Relaxed point defects in CuSiB6 (Cmce)

Each is one defect in a periodic cell, named by the atoms that it adds and removes. Nearby atoms may have rearranged, and its site needn't be the most stable one. Unless it was free, the lattice is the bulk crystal's, which may come from another functional.

One Cu vacancy (B72Cu11Si12, charge -1), loosely relaxed in r2SCAN:
95
Lattice="6.2311 0 -8.3185 -3.1156 -5.4996 -8.3185 -3.1156 5.4996 -8.3185" pbc="T T T"
B -1.685 -0.861 -20.525
Si -0.004 -1.777 -19.935
B -2.137 0.457 -19.394
Cu 0.122 2.136 -19.233
B -0.975 0.448 -18.041
B 0.96 0.44 -18.024
B 0 -1.104 -17.908
B -0.004 1.684 -17.048
B -1.432 -0.859 -16.896
B 1.428 -0.854 -16.893
B 1.674 -4.641 -16.381
B -1.443 0.849 -16.372
B 1.419 0.848 -16.361
B -4.823 0.852 -16.356
B -0.004 -1.672 -16.18
B 3.102 3.807 -16.247
Si -0.008 -3.707 -15.758
Si -3.14 1.758 -15.78
Si 3.11 1.757 -15.802
B 3.097 -4.421 -15.339
B -0.021 1.087 -15.344
B -5.28 -0.457 -15.235
B -0.984 -0.45 -15.226
B 0.954 -0.446 -15.229
B 2.136 5.04 -15.25
Cu -0.282 3.288 -15.072
Cu -3.153 -2.173 -15.033
Cu 3.108 3.309 -14.099
Cu 0.753 -2.319 -13.958
B 4.066 -0.461 -13.905
B -4.107 -0.441 -13.877
B -2.153 -0.449 -13.879
B 2.149 -0.444 -13.899
B 0.979 5.038 -13.879
B 0.016 -4.421 -13.769
B -3.13 1.097 -13.763
B 3.115 1.096 -13.78
Si 3.109 -3.675 -13.441
Si -0.004 1.773 -13.33
B 3.109 -1.676 -12.971
B -3.125 -1.678 -12.888
B -0.003 3.823 -12.902
B 4.535 0.838 -12.761
B 1.688 0.856 -12.753
B 1.451 -4.644 -12.748
B -4.569 0.869 -12.742
B -1.696 0.854 -12.738
B 4.541 -0.861 -12.24
B -4.557 -0.846 -12.205
B -1.709 -0.848 -12.202
B 1.678 -0.849 -12.232
B -1.425 4.664 -12.21
B 0.002 -3.814 -12.06
B -3.124 1.69 -12.059
B 3.115 1.673 -12.059
Si -0.031 -1.758 -11.642
Si -3.106 3.742 -11.649
B -3.13 -1.104 -11.161
B 3.106 -1.123 -11.23
B -0.004 4.414 -11.186
B -0.969 -5.037 -11.073
B -2.156 0.447 -11.064
B 2.149 0.445 -11.076
B 4.082 0.429 -11.086
B -4.096 0.456 -11.07
Cu -2.973 -3.297 -10.875
Cu -0.11 2.188 -10.881
Cu 0.108 -3.287 -9.907
Cu -3.152 2.213 -9.921
Cu 3.329 2.172 -9.905
B -2.153 -5.044 -9.715
B -0.969 0.442 -9.726
B 0.982 0.45 -9.724
B 5.258 0.454 -9.735
B 0.009 -1.091 -9.606
B -3.117 4.412 -9.622
Si 3.126 -1.771 -9.199
Si -0.001 3.736 -9.171
Si -3.12 -1.783 -9.105
B -3.118 -3.812 -8.724
B 0.005 1.682 -8.737
B -1.433 -0.85 -8.592
B 1.437 -0.855 -8.579
B 4.798 -0.851 -8.605
B -1.691 4.649 -8.584
B -1.429 0.848 -8.057
B 1.427 0.857 -8.043
B -0.016 -1.686 -7.905
B -0.003 1.093 -7.029
B 0.97 -0.454 -6.91
B -0.981 -0.443 -6.925
Cu -0.314 -2.185 -5.762
B 2.147 -0.443 -5.563
Si -0.009 1.771 -5.006
B 1.689 0.867 -4.43

One Si vacancy (B72Cu12Si11, charge -2), relaxed in r2SCAN:
95
Lattice="6.2311 0 -8.3185 -3.1156 -5.4996 -8.3185 -3.1156 5.4996 -8.3185" pbc="T T T"
B -1.674 -0.848 -20.496
Si 0.002 -1.799 -19.877
B -2.175 0.454 -19.362
Cu -0.239 2.042 -19.392
Cu 0.851 -3.19 -18.053
B -0.996 0.458 -18.024
B 0.958 0.458 -18.049
B 0.003 -1.08 -17.902
B -0.009 1.693 -17.1
B -1.442 -0.851 -16.892
B 1.425 -0.82 -16.892
B -4.763 0.846 -16.453
B 1.703 -4.606 -16.412
B -1.453 0.878 -16.378
B 1.411 0.895 -16.376
B 0 -1.638 -16.167
B 3.11 3.854 -16.243
Si 3.091 1.827 -15.787
Si 0.005 -3.647 -15.726
Si -3.137 1.817 -15.696
B 3.201 -4.332 -15.433
B -0.027 1.129 -15.365
B -5.246 -0.419 -15.301
B -0.97 -0.424 -15.235
B 0.933 -0.404 -15.228
Cu -0.742 3.27 -15.189
B 2.191 5.129 -15.23
Cu -2.699 -2.208 -15.077
Cu 3.478 3.381 -14.073
B -4.088 -0.476 -13.91
B -2.137 -0.46 -13.87
B 4.001 -0.403 -13.891
B 2.085 -0.328 -13.901
B 0.06 -4.376 -13.75
Cu 1.162 -2.507 -13.755
B -3.145 1.049 -13.806
B 3.086 1.185 -13.757
B 1.059 5.106 -13.847
Cu 3.192 -3.655 -13.407
Si -0.058 1.856 -13.38
B 2.985 -1.572 -12.994
B -3.097 -1.697 -12.9
B 0.016 3.868 -12.949
B -4.574 0.791 -12.775
B -1.716 0.884 -12.777
B 4.512 0.856 -12.757
B 1.638 0.948 -12.737
B 1.481 -4.611 -12.641
B -4.549 -0.885 -12.233
B 4.483 -0.866 -12.244
B -1.695 -0.827 -12.201
B 1.628 -0.763 -12.228
B -1.427 4.656 -12.244
B -3.166 1.678 -12.101
B -0.019 -3.797 -12.018
B 3.095 1.696 -12.011
Si -3.151 3.707 -11.742
Si -0.036 -1.739 -11.603
B -3.117 -1.067 -11.182
B 3.048 -1.084 -11.225
B -0.006 4.394 -11.205
B -0.99 -5.064 -11.091
B 4.038 0.441 -11.093
B -4.114 0.454 -11.1
B -2.163 0.474 -11.094
B 2.116 0.495 -11.07
Cu -2.371 -3.146 -11.007
Cu 0.429 2.205 -10.924
Cu 0.112 -3.313 -9.852
Cu -2.857 2.235 -9.945
B -2.182 -5.063 -9.78
B 5.246 0.419 -9.772
B -0.98 0.459 -9.725
B 0.97 0.469 -9.694
B -3.134 4.393 -9.67
B 0.007 -1.09 -9.569
Si -3.131 -1.767 -9.191
Si 3.134 -1.782 -9.227
Si -0.018 3.723 -9.196
B -3.099 -3.831 -8.845
B 0.005 1.687 -8.74
B -1.699 4.648 -8.656
B -1.435 -0.83 -8.563
B 1.449 -0.835 -8.569
B 4.798 -0.834 -8.594
B -1.439 0.884 -8.053
B 1.44 0.875 -8.018
B -0.003 -1.656 -7.83
B 0 1.114 -7.015
B -0.981 -0.416 -6.904
B 0.978 -0.424 -6.899
Cu -2.373 -2.253 -6.812
B 2.195 -0.407 -5.574
Si -0.023 1.776 -5.003
B 1.696 0.871 -4.436

One Si vacancy (B72Cu12Si11, charge -4), loosely relaxed in r2SCAN:
95
Lattice="6.2311 0 -8.3185 -3.1156 -5.4996 -8.3185 -3.1156 5.4996 -8.3185" pbc="T T T"
B -1.675 -0.865 -20.501
Si 0.053 -1.779 -19.91
B -2.131 0.463 -19.391
B -0.949 0.467 -18.05
B 0.978 0.453 -18.039
Cu 2.187 2.374 -18.011
B 0.025 -1.09 -17.91
B 0.016 1.683 -17.118
B -1.404 -0.844 -16.913
B 1.448 -0.84 -16.888
B 1.678 -4.629 -16.396
B -4.793 0.841 -16.373
B -1.445 0.871 -16.387
B 1.449 0.867 -16.367
B 0.012 -1.639 -16.16
B 3.118 3.845 -16.183
Si 3.155 1.811 -15.755
Si 0.009 -3.654 -15.696
Si -3.152 1.824 -15.698
B 3.117 -4.368 -15.366
B -0.009 1.135 -15.381
B -5.256 -0.415 -15.218
B -0.954 -0.43 -15.233
B 0.965 -0.418 -15.211
B 2.165 5.084 -15.236
Cu 3.269 -2.269 -15.074
Cu -3.478 -2.144 -15.065
Cu -0.494 3.308 -15.123
Cu 2.503 3.288 -13.994
B -2.09 -0.476 -13.877
B -4.068 -0.428 -13.851
B 2.151 -0.392 -13.872
B 4.067 -0.408 -13.875
B 0.974 5.054 -13.854
B 0.005 -4.432 -13.754
B -3.068 1.054 -13.761
B 3.112 1.144 -13.752
Cu 1.17 -2.576 -13.621
Si 0.022 1.808 -13.35
Cu 3.125 -3.758 -13.306
B -3.093 -1.671 -12.894
B 3.114 -1.653 -12.908
B -0.013 3.827 -12.902
B 1.453 -4.654 -12.735
B -1.646 0.845 -12.744
B -4.533 0.858 -12.724
B 1.694 0.901 -12.727
B 4.547 0.876 -12.74
B -1.651 -0.864 -12.192
B -4.506 -0.839 -12.176
B 1.698 -0.825 -12.2
B 4.543 -0.842 -12.206
B -1.426 4.653 -12.173
B 0.01 -3.839 -12.002
B -3.063 1.665 -11.989
B 3.138 1.701 -12.007
Si 0.016 -1.78 -11.569
Si -3.084 3.713 -11.545
B -3.084 -1.065 -11.153
B 3.109 -1.044 -11.179
B 0.018 4.41 -11.167
B -0.971 -5.057 -11.056
B -2.089 0.435 -11.06
B 4.105 0.448 -11.075
B -4.03 0.476 -11.067
B 2.15 0.485 -11.051
Cu -2.169 -3.117 -11.045
Cu -0.92 2.36 -11.027
Cu 0.531 -3.271 -9.797
Cu 3.609 2.186 -9.825
B -2.152 -5.059 -9.721
B -0.916 0.444 -9.703
B 5.269 0.437 -9.728
B 1.02 0.457 -9.685
B -3.115 4.41 -9.595
B 0.049 -1.092 -9.548
Si 3.136 -1.802 -9.278
Si -3.092 -1.809 -9.191
Si 0.033 3.69 -9.196
B -3.091 -3.847 -8.788
B 0.034 1.667 -8.761
B -1.413 -0.852 -8.56
B 4.797 -0.848 -8.59
B -1.668 4.624 -8.569
B 1.47 -0.839 -8.529
B -1.403 0.859 -8.034
B 1.456 0.885 -8.008
B 0.005 -1.656 -7.823
B 0.015 1.119 -7.019
B -0.948 -0.428 -6.893
B 0.967 -0.443 -6.876
B 2.124 -0.469 -5.53
Cu -1.091 -2.612 -5.141
Si -0.01 1.8 -5.003
B 1.685 0.859 -4.418

One Si vacancy (B72Cu12Si11, charge -1, atomic moments summing to 0.7 μB), loosely relaxed in r2SCAN:
95
Lattice="6.2311 0 -8.3185 -3.1156 -5.4996 -8.3185 -3.1156 5.4996 -8.3185" pbc="T T T"
B -1.693 -0.874 -20.488
B 1.644 -0.874 -20.534
Si -0.018 -1.808 -19.875
Cu -0.044 1.912 -19.481
B -2.181 0.441 -19.343
Cu 0.72 -3.245 -18.111
B -1.004 0.445 -18.019
B 0.935 0.444 -18.025
B -0.013 -1.101 -17.888
B -0.019 1.688 -17.091
B -1.455 -0.857 -16.876
B 1.424 -0.839 -16.893
B 1.672 -4.612 -16.429
B -4.806 0.865 -16.446
B -1.455 0.877 -16.365
B 1.404 0.878 -16.369
B 3.087 3.845 -16.256
B -0.011 -1.648 -16.153
Si -3.157 1.804 -15.766
Si 3.087 1.812 -15.806
Si -0.005 -3.669 -15.742
B 3.132 -4.349 -15.457
B -0.031 1.122 -15.353
B -5.297 -0.407 -15.285
B 2.154 5.103 -15.252
B -0.996 -0.418 -15.225
B 0.938 -0.415 -15.232
Cu -2.65 -2.213 -15.097
Cu -0.492 3.33 -15.135
Cu 3.38 3.369 -14.099
Cu 1.048 -2.353 -13.944
B -4.168 -0.435 -13.893
B -2.208 -0.42 -13.882
B 2.127 -0.364 -13.923
B 4.027 -0.383 -13.922
B 1.041 5.082 -13.85
B -3.24 1.117 -13.784
B 3.095 1.18 -13.776
B 0.087 -4.367 -13.744
Cu 3.053 -3.666 -13.519
Si -0.064 1.83 -13.367
B 3.063 -1.597 -13.02
B -3.146 -1.662 -12.924
B -0.002 3.852 -12.935
B -1.766 0.92 -12.78
B 1.65 0.909 -12.755
B 4.52 0.869 -12.772
B -4.622 0.816 -12.698
B 1.475 -4.675 -12.623
B 4.515 -0.842 -12.255
B -1.74 -0.799 -12.22
B 1.655 -0.803 -12.248
B -1.424 4.67 -12.249
B -3.188 1.708 -12.061
B 0.006 -3.794 -12.024
B 3.101 1.685 -12.035
Si -3.131 3.737 -11.713
Si -0.043 -1.722 -11.644
B -3.143 -1.071 -11.173
B 3.08 -1.105 -11.248
B -0.027 4.393 -11.191
B -0.991 -5.056 -11.084
Cu -2.314 -3.112 -11.081
B 4.047 0.448 -11.104
B -4.131 0.461 -11.065
B -2.188 0.489 -11.088
B 2.137 0.474 -11.087
Cu 0.224 2.183 -10.906
Cu 0.037 -3.26 -9.884
Cu -2.838 2.258 -9.919
B -2.2 -5.052 -9.774
B 5.236 0.436 -9.775
B -0.98 0.47 -9.745
B 0.988 0.472 -9.721
B -3.145 4.411 -9.662
B 0 -1.066 -9.607
Si 3.122 -1.8 -9.263
Si -3.119 -1.781 -9.17
Si -0.038 3.734 -9.181
B -3.12 -3.816 -8.84
B 0.008 1.695 -8.749
B -1.444 -0.821 -8.603
B 1.445 -0.849 -8.594
B 4.774 -0.845 -8.615
B -1.716 4.663 -8.636
B -1.44 0.883 -8.072
B 1.441 0.873 -8.043
B -0.022 -1.649 -7.874
B 0.011 1.107 -7.036
B -0.974 -0.413 -6.939
B 0.991 -0.426 -6.927
Cu -1.339 -2.381 -5.929
B 2.178 -0.404 -5.579
Si -0.03 1.798 -5.026
B 1.704 0.895 -4.439

One Si vacancy (B72Cu12Si11, charge -3, atomic moments summing to 0.7 μB), loosely relaxed in r2SCAN:
95
Lattice="6.2311 0 -8.3185 -3.1156 -5.4996 -8.3185 -3.1156 5.4996 -8.3185" pbc="T T T"
B -1.683 -0.864 -20.5
Si 0.038 -1.773 -19.915
B -2.146 0.453 -19.382
B -0.953 0.471 -18.051
B 0.983 0.457 -18.039
Cu 2.178 2.392 -17.98
B 0.022 -1.086 -17.914
B 0.014 1.687 -17.117
B -1.407 -0.841 -16.914
B 1.442 -0.838 -16.891
B 1.668 -4.614 -16.401
B -4.79 0.863 -16.378
B -1.444 0.871 -16.385
B 1.446 0.87 -16.366
B 0.006 -1.637 -16.164
B 3.117 3.861 -16.162
Si 3.155 1.808 -15.769
Si 0.003 -3.645 -15.704
Si -3.149 1.83 -15.696
B 3.109 -4.333 -15.398
B -0.009 1.136 -15.379
B -5.262 -0.383 -15.201
B -0.954 -0.429 -15.233
B 0.959 -0.42 -15.216
B 2.153 5.101 -15.228
Cu -3.489 -2.143 -15.07
Cu -0.479 3.308 -15.113
Cu 3.254 -2.241 -15.048
Cu 2.496 3.283 -13.988
B -2.088 -0.474 -13.876
B 2.151 -0.406 -13.888
B 4.087 -0.41 -13.885
B 0.96 5.054 -13.854
B -0.009 -4.438 -13.756
B -4.066 -0.418 -13.844
B 3.116 1.131 -13.763
B -3.06 1.053 -13.749
Cu 1.153 -2.584 -13.644
Cu 3.116 -3.806 -13.261
Si 0.021 1.803 -13.35
B -3.095 -1.672 -12.899
B 3.129 -1.638 -12.917
B -0.015 3.821 -12.897
B 1.419 -4.658 -12.719
B -1.636 0.84 -12.735
B -4.507 0.86 -12.701
B 1.699 0.888 -12.739
B 4.55 0.875 -12.747
B -1.647 -0.867 -12.194
B -4.502 -0.836 -12.17
B 1.702 -0.838 -12.208
B 4.558 -0.846 -12.211
B -1.432 4.648 -12.179
B -0.005 -3.84 -12.003
B -3.048 1.656 -11.981
B 3.138 1.69 -12.024
Si 0.021 -1.788 -11.57
Si -3.078 3.7 -11.545
B -3.073 -1.072 -11.156
B 3.118 -1.06 -11.184
B 0.001 4.409 -11.163
B -0.975 -5.062 -11.059
Cu -2.176 -3.125 -11.052
B -2.085 0.43 -11.052
B 4.113 0.443 -11.083
B -4.017 0.469 -11.055
B 2.15 0.473 -11.063
Cu -0.855 2.337 -11.003
Cu 0.586 -3.272 -9.796
Cu 3.593 2.192 -9.849
B -2.153 -5.061 -9.721
B -0.914 0.444 -9.704
B 5.27 0.438 -9.733
B 1.02 0.454 -9.69
B 0.052 -1.093 -9.556
B -3.119 4.412 -9.582
Si 3.137 -1.793 -9.272
Si -3.095 -1.801 -9.186
Si 0.034 3.692 -9.189
B -3.097 -3.841 -8.807
B 0.035 1.669 -8.76
B -1.409 -0.852 -8.564
B 4.794 -0.836 -8.583
B -1.668 4.643 -8.552
B 1.471 -0.841 -8.533
B -1.398 0.86 -8.035
B 1.457 0.882 -8.014
B 0.01 -1.657 -7.83
B 0.021 1.118 -7.02
B -0.937 -0.431 -6.903
B 0.969 -0.447 -6.88
B 2.118 -0.469 -5.533
Cu -1.109 -2.625 -5.138
Si -0.027 1.804 -5.011
B 1.672 0.855 -4.421

One B vacancy (B71Cu12Si12, charge +1), loosely relaxed in r2SCAN:
95
Lattice="6.2311 0 -8.3185 -3.1156 -5.4996 -8.3185 -3.1156 5.4996 -8.3185" pbc="T T T"
B -1.666 -0.87 -20.54
Si 0.029 -1.81 -20.002
B -2.126 0.402 -19.375
Cu -0.426 2.178 -19.257
B 0.992 0.431 -18.085
B -0.943 0.412 -18.043
B 0.035 -1.123 -17.943
B 0.006 1.665 -17.092
B -1.396 -0.859 -16.901
B 1.467 -0.866 -16.916
B 1.599 -4.664 -16.429
B -1.403 0.83 -16.369
B 1.468 0.857 -16.425
B 0.032 -1.682 -16.21
B 2.99 3.8 -16.152
Si -0.028 -3.701 -15.742
Si -3.063 1.786 -15.734
Si 3.125 1.815 -15.642
B 2.96 -4.269 -15.428
B 0.05 1.091 -15.369
B 1.029 -0.428 -15.259
B 1.971 5.045 -15.29
B -0.868 -0.458 -15.236
Cu 0.618 3.217 -15.162
Cu 2.326 -2.24 -15.079
Cu -5.401 -0.447 -14.774
Cu -2.417 3.264 -13.974
Cu -0.568 -2.275 -13.924
B 2.205 -0.46 -13.867
B 4.138 -0.471 -13.873
B 0.914 5.053 -13.875
B -3.709 -0.549 -13.819
B -1.965 -0.474 -13.822
B -2.961 1.062 -13.771
B 3.157 1.054 -13.765
B -0.018 -4.406 -13.733
Si 3.135 -3.753 -13.404
Si 0.079 1.783 -13.35
B -2.941 -1.732 -12.856
B 3.17 -1.682 -12.936
B -4.463 0.771 -12.864
B 0.031 3.807 -12.917
B 1.722 0.836 -12.753
B 1.44 -4.664 -12.719
B -1.584 0.851 -12.685
B -4.46 -0.922 -12.253
B 1.722 -0.873 -12.208
B 4.584 -0.896 -12.207
B -1.423 4.6 -12.184
B -1.57 -0.878 -12.138
B -3.084 1.651 -12.064
B 3.133 1.65 -12.058
B 0.005 -3.848 -11.988
Si -3.12 3.673 -11.581
Si 0.083 -1.813 -11.536
B -3.054 -1.124 -11.172
B 3.129 -1.139 -11.201
B 0.022 4.359 -11.178
B -4.076 0.415 -11.13
B 2.17 0.432 -11.076
B 4.115 0.415 -11.087
B -0.938 -5.089 -11.036
Cu -3.837 -3.229 -10.967
B -2.117 0.452 -11.048
Cu -0.111 2.143 -10.873
Cu 2.994 2.186 -9.88
Cu -0.497 -3.316 -9.757
Cu -3.272 2.098 -9.806
B -2.114 -5.096 -9.667
B 0.979 0.442 -9.712
B 5.279 0.416 -9.737
B -0.982 0.454 -9.682
B 0.002 -1.091 -9.571
B -3.104 4.332 -9.53
Si -3.08 -1.794 -9.187
Si 3.054 -1.792 -9.208
Si 0.042 3.719 -9.148
B -3.142 -3.848 -8.824
B 0.004 1.683 -8.722
B -1.423 -0.863 -8.558
B 4.725 -0.856 -8.624
B 1.426 -0.842 -8.564
B -1.653 4.638 -8.476
B -1.701 -4.544 -8.068
B -1.445 0.864 -8.028
B 1.422 0.862 -8.047
B 0.016 -1.665 -7.842
B -0.017 1.084 -7.01
B -0.973 -0.459 -6.898
B 0.971 -0.431 -6.893
Cu -0.816 3.198 -6.939
B 2.137 -0.448 -5.529
Si 0.046 1.771 -5.028
B -1.655 0.839 -4.416
B 1.685 0.825 -4.379

One B vacancy (B71Cu12Si12, charge -1), loosely relaxed in r2SCAN:
95
Lattice="6.2311 0 -8.3185 -3.1156 -5.4996 -8.3185 -3.1156 5.4996 -8.3185" pbc="T T T"
B -1.659 -0.87 -20.558
Si 0.032 -1.822 -20.004
B -2.124 0.392 -19.383
B 0.988 0.428 -18.08
B -0.941 0.408 -18.044
B 0.024 -1.125 -17.944
B 0.01 1.65 -17.103
B -1.4 -0.864 -16.899
B 1.449 -0.879 -16.918
B 1.616 -4.645 -16.403
B -1.393 0.826 -16.366
B 1.471 0.828 -16.409
B 0.026 -1.69 -16.203
B 2.983 3.781 -16.157
Si -3.043 1.771 -15.754
Si -0.011 -3.684 -15.733
Si 3.108 1.782 -15.668
B 3.017 -4.274 -15.438
B 0.047 1.058 -15.365
B 1.012 -0.464 -15.258
Cu 0.924 3.078 -15.311
B 1.993 5.049 -15.29
B -0.874 -0.481 -15.233
Cu 2.46 -2.217 -15.066
Cu -5.376 -0.451 -14.802
Cu -2.404 3.241 -13.983
B 2.181 -0.473 -13.863
B 4.124 -0.48 -13.87
B 0.919 5.051 -13.896
Cu -0.81 -2.37 -13.833
B -3.728 -0.578 -13.806
B -1.978 -0.471 -13.817
B 3.145 1.043 -13.776
B -2.978 1.05 -13.781
B -0.003 -4.406 -13.733
Si 3.158 -3.755 -13.391
Si 0.07 1.808 -13.39
B 3.162 -1.701 -12.907
B -4.464 0.763 -12.86
B 0.032 3.817 -12.948
B -2.947 -1.735 -12.823
B 1.71 0.835 -12.76
B 1.449 -4.665 -12.733
B 4.562 0.837 -12.734
B -1.584 0.857 -12.701
B -4.458 -0.918 -12.213
B 1.713 -0.88 -12.195
B 4.57 -0.887 -12.199
B -1.418 4.61 -12.194
B -1.564 -0.862 -12.128
B -3.082 1.656 -12.072
B 3.129 1.656 -12.066
B 0.018 -3.86 -11.973
Si -3.117 3.688 -11.606
Si 0.08 -1.842 -11.513
B 3.131 -1.116 -11.185
B 0.024 4.36 -11.2
B -3.048 -1.086 -11.147
B -4.077 0.426 -11.122
B 2.177 0.434 -11.09
B 4.103 0.422 -11.08
B -2.099 0.462 -11.052
B -0.927 -5.09 -11.04
Cu 2.527 -3.286 -10.995
Cu -3.743 -3.223 -10.991
Cu 0.069 2.158 -10.865
Cu -3.089 2.133 -9.873
Cu 2.735 2.207 -9.884
B -2.101 -5.087 -9.671
B 0.98 0.45 -9.699
B 5.262 0.432 -9.741
B -0.966 0.468 -9.68
Cu -0.901 -3.102 -9.584
B 0.016 -1.08 -9.568
B -3.109 4.329 -9.526
Si -3.094 -1.774 -9.2
Si 3.059 -1.802 -9.207
Si 0.03 3.734 -9.15
B -3.143 -3.834 -8.834
B 0.002 1.693 -8.705
B -1.414 -0.867 -8.558
B 4.736 -0.855 -8.63
B 1.44 -0.842 -8.562
B -1.659 4.643 -8.479
B -1.704 -4.546 -8.052
B -1.439 0.862 -8.026
B 1.436 0.871 -8.035
B 0.042 -1.662 -7.829
B -0.006 1.077 -7.007
B -0.968 -0.464 -6.897
B 0.988 -0.423 -6.893
Cu -0.818 3.194 -6.912
B 2.154 -0.445 -5.54
Si 0.043 1.761 -5.025
B 1.698 0.826 -4.387

One B vacancy (B71Cu12Si12, charge -3), loosely relaxed in r2SCAN:
95
Lattice="6.2311 0 -8.3185 -3.1156 -5.4996 -8.3185 -3.1156 5.4996 -8.3185" pbc="T T T"
B -1.659 -0.877 -20.58
Si 0.037 -1.804 -20.014
B -2.135 0.383 -19.4
B -0.957 0.401 -18.038
B 0.969 0.437 -18.027
B 0.008 -1.135 -17.923
B -0.017 1.646 -17.083
B -1.436 -0.875 -16.894
B 1.416 -0.871 -16.883
B 1.625 -4.648 -16.416
B -1.422 0.817 -16.352
B 1.443 0.824 -16.362
B -4.814 0.853 -16.421
B 3.001 3.76 -16.371
B -0.011 -1.69 -16.184
Si -0.024 -3.69 -15.739
Si -3.087 1.722 -15.736
Si 3.116 1.79 -15.713
B 3.057 -4.417 -15.386
Cu 0.957 3.08 -15.372
B 0.009 1.056 -15.342
B 2.03 5.038 -15.323
B -0.917 -0.484 -15.207
B 0.966 -0.475 -15.231
Cu -3.503 -2.313 -14.983
Cu 2.559 -2.285 -15.048
Cu -5.262 -0.723 -15.04
Cu -2.577 3.264 -14.031
Cu -0.88 -2.383 -13.855
B 2.135 -0.469 -13.875
B 4.067 -0.474 -13.888
B 0.925 5.032 -13.941
B 0.018 -4.416 -13.764
B -2.037 -0.464 -13.763
B 3.108 1.062 -13.803
B -3.847 -0.547 -13.735
B -3.025 1.048 -13.716
Si 3.189 -3.781 -13.361
Si 0.04 1.823 -13.398
B 0.03 3.822 -12.98
B 3.112 -1.71 -12.914
B 1.46 -4.678 -12.756
B 4.517 0.83 -12.763
B 1.684 0.862 -12.764
B -2.993 -1.708 -12.727
B -4.466 0.812 -12.742
B -1.601 0.87 -12.663
B 1.681 -0.859 -12.204
B 4.521 -0.877 -12.23
B -1.41 4.612 -12.232
B -4.464 -0.865 -12.13
B -1.585 -0.839 -12.089
B 3.112 1.676 -12.088
B 0.031 -3.86 -12.015
B -3.082 1.676 -12.003
Si -3.141 3.722 -11.662
Si 0.058 -1.841 -11.511
B 3.096 -1.097 -11.2
B 0.027 4.341 -11.235
B -0.916 -5.077 -11.089
B -3.046 -1.049 -11.075
B 4.05 0.444 -11.11
B 2.141 0.457 -11.09
Cu 2.409 -3.25 -11.023
B -4.066 0.465 -11.033
B -2.078 0.483 -10.993
Cu -3.235 -3.255 -10.861
Cu 0 2.129 -10.881
Cu -3.144 2.215 -9.866
Cu 3.335 2.174 -9.91
B -2.128 -5.052 -9.773
B 5.22 0.491 -9.784
B 0.976 0.448 -9.696
B -0.945 0.463 -9.658
B -3.152 4.407 -9.691
B 0.01 -1.08 -9.55
Cu -0.911 -3.062 -9.524
Si 3.042 -1.802 -9.224
Si -0.017 3.718 -9.178
Si -3.104 -1.738 -9.109
B -3.126 -3.814 -8.748
B 4.724 -0.844 -8.677
B 0.006 1.692 -8.699
B -1.724 4.63 -8.71
B 1.432 -0.848 -8.557
B -1.41 -0.849 -8.531
B -1.431 0.86 -8.014
B 1.433 0.865 -8.032
B 0.032 -1.674 -7.82
B -0.002 1.084 -7.002
B -0.97 -0.456 -6.88
B 0.993 -0.414 -6.889
B 2.166 -0.447 -5.563
Si 0.015 1.742 -4.945
B 1.712 0.821 -4.422

One B vacancy (B71Cu12Si12, charge -2, atomic moments summing to 0.8 μB), loosely relaxed in r2SCAN:
95
Lattice="6.2311 0 -8.3185 -3.1156 -5.4996 -8.3185 -3.1156 5.4996 -8.3185" pbc="T T T"
B -1.661 -0.876 -20.566
Si 0.038 -1.808 -20.017
B -2.13 0.388 -19.391
B 0.98 0.433 -18.053
B -0.946 0.404 -18.044
B 0.021 -1.134 -17.935
B -0.005 1.648 -17.096
B -1.416 -0.872 -16.9
B 1.431 -0.874 -16.899
B 1.612 -4.639 -16.412
B -1.408 0.819 -16.362
B 1.456 0.824 -16.386
B -4.82 0.897 -16.38
B 2.992 3.764 -16.27
B 0.004 -1.69 -16.193
Si -0.033 -3.683 -15.732
Si -3.067 1.744 -15.747
Si 3.111 1.78 -15.694
B 3.025 -4.337 -15.404
B 0.026 1.058 -15.355
Cu 0.931 3.072 -15.355
B 1.997 5.047 -15.311
B -0.897 -0.48 -15.221
B 0.987 -0.472 -15.243
Cu 2.529 -2.236 -15.046
Cu -5.357 -0.589 -14.908
Cu -2.546 3.261 -14.01
B 2.152 -0.466 -13.867
B 4.092 -0.476 -13.878
B 0.917 5.04 -13.916
Cu -0.838 -2.372 -13.822
B -3.78 -0.554 -13.779
B -2.006 -0.463 -13.794
B 3.123 1.054 -13.79
B 0.007 -4.41 -13.747
B -2.999 1.057 -13.745
Si 3.177 -3.765 -13.368
Si 0.056 1.821 -13.395
B 0.026 3.821 -12.96
B 3.134 -1.704 -12.906
B -2.969 -1.716 -12.785
B -4.461 0.795 -12.798
B 4.541 0.838 -12.753
B 1.697 0.857 -12.758
B 1.454 -4.672 -12.743
B -1.59 0.867 -12.68
B -4.46 -0.887 -12.183
B 1.697 -0.863 -12.197
B 4.545 -0.878 -12.216
B -1.418 4.615 -12.209
B -1.573 -0.847 -12.113
B 3.122 1.672 -12.083
B 0.026 -3.858 -11.993
B -3.078 1.668 -12.031
Si -3.131 3.71 -11.626
Si 0.071 -1.838 -11.509
B 3.112 -1.099 -11.193
B 0.022 4.351 -11.215
B -0.922 -5.08 -11.062
B -3.046 -1.07 -11.119
B -4.068 0.444 -11.079
B 4.081 0.439 -11.099
B 2.154 0.453 -11.083
Cu 2.428 -3.253 -11.018
B -2.084 0.471 -11.02
Cu -3.328 -3.278 -10.893
Cu -0.019 2.136 -10.875
Cu -3.178 2.171 -9.871
Cu 3.25 2.162 -9.915
B 5.239 0.461 -9.76
B -2.112 -5.07 -9.711
B 0.981 0.449 -9.696
B -0.954 0.461 -9.667
Cu -0.912 -3.081 -9.559
B 0.014 -1.08 -9.558
B -3.133 4.367 -9.609
Si 3.049 -1.802 -9.22
Si 0.013 3.722 -9.169
Si -3.1 -1.749 -9.15
B -3.137 -3.821 -8.775
B 4.727 -0.851 -8.655
B 0.008 1.688 -8.703
B 1.436 -0.848 -8.558
B -1.692 4.624 -8.588
B -1.411 -0.862 -8.544
B -1.434 0.857 -8.018
B 1.432 0.864 -8.03
B 0.035 -1.674 -7.827
B -0.004 1.068 -7.004
B -0.971 -0.466 -6.889
B 0.99 -0.424 -6.889
Cu -0.676 3.155 -6.841
B 2.155 -0.447 -5.547
Si 0.024 1.766 -5.004
B 1.7 0.83 -4.403
